Relaxed surfaces of RbF (Pm-3m)

Miller indices refer to the conventional cell with roughly a = 3.4 Å. A slab's termination, or an adsorbate's site, needn't be the most stable one. Unless it was free, the lattice is the bulk crystal's, which may come from another functional.

A (211) slab (22 F and 22 Rb atoms), relaxed in r2SCAN with the first 16 atoms held:
44
Lattice="5.8479 0 0 0 9.5496 0 0 0 31.062" pbc="T T F"
Rb 1.949 0 13.463
F 4.873 0 13.463
Rb 1.949 4.775 13.463
F 4.873 4.775 13.463
Rb 0 2.387 14.842
F 2.924 2.387 14.842
Rb 0 7.162 14.842
F 2.924 7.162 14.842
F 0.975 0 16.22
Rb 3.899 0 16.22
F 0.975 4.775 16.22
Rb 3.899 4.775 16.22
Rb 1.949 2.387 17.599
F 4.873 2.387 17.599
Rb 1.949 7.162 17.599
F 4.873 7.162 17.599
Rb 4.809 0 7.638
F 1.778 0 7.745
Rb 2.184 2.217 9.262
F 5.078 2.199 9.277
Rb 2.184 7.333 9.262
F 5.078 7.35 9.276
Rb 5.746 4.775 10.504
F 2.84 4.775 10.614
Rb 0.014 0 10.835
F 2.959 0 10.824
F 0.987 2.397 12.09
Rb 3.907 2.416 12.111
Rb 3.907 7.133 12.111
F 0.987 7.152 12.09
F 2.912 0.01 18.972
Rb 5.84 0.029 18.951
Rb 5.84 4.746 18.951
F 2.912 4.765 18.972
F 0.94 7.162 20.238
Rb 3.885 7.162 20.227
F 1.059 2.388 20.448
Rb 4.001 2.387 20.558
Rb 1.715 4.946 21.8
F 4.669 4.963 21.785
Rb 1.715 9.379 21.8
F 4.669 9.362 21.786
F 2.121 7.162 23.317
Rb 4.938 7.162 23.424

A (211) slab (11 F and 11 Rb atoms), relaxed in r2SCAN:
22
Lattice="4.7748 0 0 0 5.8479 0 0 0 29.6837" pbc="T T F"
Rb 0 2.226 8.024
F 0 5.051 8.058
Rb 2.387 5.656 9.178
F 2.387 2.774 9.262
F 0 1.015 10.733
Rb 0 3.958 10.822
Rb 2.387 1.881 11.998
F 2.387 4.845 12.05
Rb 0 0.031 13.495
F 0 2.933 13.476
F 2.387 0.975 14.842
Rb 2.387 3.899 14.842
Rb 0 1.919 16.189
F 0 4.864 16.207
F 2.387 2.952 17.633
Rb 2.387 0.068 17.686
Rb 0 3.84 18.861
F 0 0.934 18.951
F 2.387 5.023 20.422
Rb 2.387 2.141 20.506
F 0 2.746 21.626
Rb 0 5.571 21.66

A (111) slab (16 F and 16 Rb atoms), relaxed in r2SCAN with the first 14 atoms held:
32
Lattice="4.7748 0 0 0 8.2702 0 0 0 31.4944" pbc="T T F"
F 2.387 1.378 12.823
F 0 5.513 12.823
Rb 0 0 13.798
Rb 2.387 4.135 13.798
F 0 2.757 14.773
F 2.387 6.892 14.773
Rb 2.387 1.378 15.747
Rb 0 5.513 15.747
F 0 0 16.722
F 2.387 4.135 16.722
Rb 0 2.757 17.697
Rb 2.387 6.892 17.697
F 2.387 1.378 18.671
F 0 5.513 18.671
Rb 0 0.02 8.14
F 2.387 7.204 8.737
F 0 2.572 8.975
Rb 0 5.194 9.726
Rb 2.387 1.627 9.962
F 0 0 10.857
F 2.387 4.177 10.956
Rb 2.387 6.904 11.733
Rb 0 2.74 11.967
Rb 2.387 4.152 19.528
Rb 0 8.258 19.761
F 0 2.715 20.538
F 2.387 6.892 20.638
Rb 0 5.265 21.532
Rb 2.387 1.698 21.768
F 2.387 4.32 22.519
F 0 7.958 22.758
Rb 2.387 6.872 23.354

A (221) slab (28 F and 28 Rb atoms), relaxed in r2SCAN with the first 26 atoms held:
56
Lattice="7.5496 0 0 -3.0198 9.0595 0 0 0 31.656" pbc="T T F"
Rb 4.53 4.026 12.452
Rb 3.02 8.556 12.452
F -0.755 2.265 13.014
F -2.265 6.795 13.014
Rb 1.51 0.503 13.577
Rb 0 5.033 13.577
F 2.265 3.272 14.14
F 0.755 7.801 14.14
Rb 4.53 1.51 14.703
Rb 3.02 6.04 14.703
F 5.285 4.278 15.265
F 3.775 8.808 15.265
Rb 0 2.517 15.828
Rb -1.51 7.046 15.828
F 2.265 0.755 16.391
F 0.755 5.285 16.391
Rb 3.02 3.523 16.953
Rb 1.51 8.053 16.953
F 5.285 1.762 17.516
F 3.775 6.291 17.516
Rb 0 0 18.079
Rb -1.51 4.53 18.079
F 0.755 2.768 18.642
F -0.755 7.298 18.642
Rb 3.02 1.007 19.204
Rb 1.51 5.536 19.204
Rb 4.531 9.052 8.095
F 0.665 2.545 8.525
F -0.971 7.399 8.556
Rb 0.877 5.302 8.759
Rb 3.042 1.035 9.108
F 2.326 8.422 9.455
F 3.728 3.695 9.714
Rb 4.478 6.33 10.148
Rb 6.065 2.183 10.241
F 0.755 0.269 10.757
F -0.752 4.792 10.858
Rb 1.549 3.055 11.338
Rb -0.005 7.533 11.293
F 3.785 1.239 11.86
F 2.255 5.804 11.872
F 3.785 3.759 19.784
F 2.254 8.324 19.796
Rb 4.491 6.507 20.318
Rb 6.045 2.029 20.363
F -0.758 4.77 20.798
F 0.755 0.234 20.899
Rb -0.025 7.379 21.415
Rb 1.562 3.233 21.508
F 2.312 5.868 21.942
F 3.714 1.14 22.201
Rb 2.997 8.528 22.548
Rb 5.163 4.261 22.897
F -0.539 2.164 23.1
F -2.175 7.018 23.131
Rb 1.508 0.511 23.561

A (110) slab (7 F and 7 Rb atoms), relaxed in r2SCAN:
14
Lattice="3.3763 0 0 0 4.7748 0 0 0 30.2244" pbc="T T F"
Rb 0 2.387 7.95
F 1.688 0 8.026
Rb 0 0 10.323
F 1.688 2.387 10.29
F 1.688 0 12.728
Rb 0 2.387 12.718
Rb 0 0 15.112
F 1.688 2.387 15.112
F 1.688 0 17.497
Rb 0 2.387 17.506
Rb 0 0 19.901
F 1.688 2.387 19.935
F 1.688 0 22.199
Rb 0 2.387 22.275
